Relaxed crystal structures

Y3GaN2 (P63/mmc), relaxed in r2SCAN+rVV10:
{"group": "P6_3/mmc", "cell": {"a": 3.481, "c": 20.451}, "sites": [["Y", "2a", 0, 0, 0], ["Y", "4f", "1/3", "2/3", 0.1341], ["Ga", "2b", 0, 0, 0.25], ["N", "4f", "1/3", "2/3", 0.5705]]}

Sc3GaN2 (P63/mmc), relaxed in r2SCAN+rVV10:
{"group": "P6_3/mmc", "cell": {"a": 3.197, "c": 19.186}, "sites": [["Sc", "2a", 0, 0, 0], ["Sc", "4f", "1/3", "2/3", 0.1305], ["Ga", "2b", 0, 0, 0.25], ["N", "4f", "1/3", "2/3", 0.5694]]}

Y3InN2 (P63/mmc), relaxed in r2SCAN+rVV10:
{"group": "P6_3/mmc", "cell": {"a": 3.493, "c": 21.324}, "sites": [["Y", "2a", 0, 0, 0], ["Y", "4f", "1/3", "2/3", 0.1274], ["In", "2b", 0, 0, 0.25], ["N", "4f", "1/3", "2/3", 0.568]]}

Y3AlN2 (P63/mmc), relaxed in r2SCAN+rVV10:
{"group": "P6_3/mmc", "cell": {"a": 3.472, "c": 21.004}, "sites": [["Y", "2a", 0, 0, 0], ["Y", "4f", "1/3", "2/3", 0.1304], ["Al", "2b", 0, 0, 0.25], ["N", "4f", "1/3", "2/3", 0.5689]]}

Sc3AlN2 (P63/mmc), relaxed in r2SCAN+rVV10:
{"group": "P6_3/mmc", "cell": {"a": 3.189, "c": 19.677}, "sites": [["Sc", "2a", 0, 0, 0], ["Sc", "4f", "1/3", "2/3", 0.1272], ["Al", "2b", 0, 0, 0.25], ["N", "4f", "1/3", "2/3", 0.5677]]}

Sc3InN2 (P63/mmc), relaxed in r2SCAN+rVV10:
{"group": "P6_3/mmc", "cell": {"a": 3.228, "c": 19.975}, "sites": [["Sc", "2a", 0, 0, 0], ["Sc", "4f", "1/3", "2/3", 0.1238], ["In", "2b", 0, 0, 0.25], ["N", "4f", "1/3", "2/3", 0.5668]]}

Y3GaN2 (P63/mmc), relaxed in LDA:
{"group": "P6_3/mmc", "cell": {"a": 3.424, "c": 20.285}, "sites": [["Y", "2a", 0, 0, 0], ["Y", "4f", "1/3", "2/3", 0.133], ["Ga", "2b", 0, 0, 0.25], ["N", "4f", "1/3", "2/3", 0.5707]]}

Sc3GaN2 (P63/mmc), relaxed in LDA:
{"group": "P6_3/mmc", "cell": {"a": 3.147, "c": 18.99}, "sites": [["Sc", "2a", 0, 0, 0], ["Sc", "4f", "1/3", "2/3", 0.1297], ["Ga", "2b", 0, 0, 0.25], ["N", "4f", "1/3", "2/3", 0.5694]]}
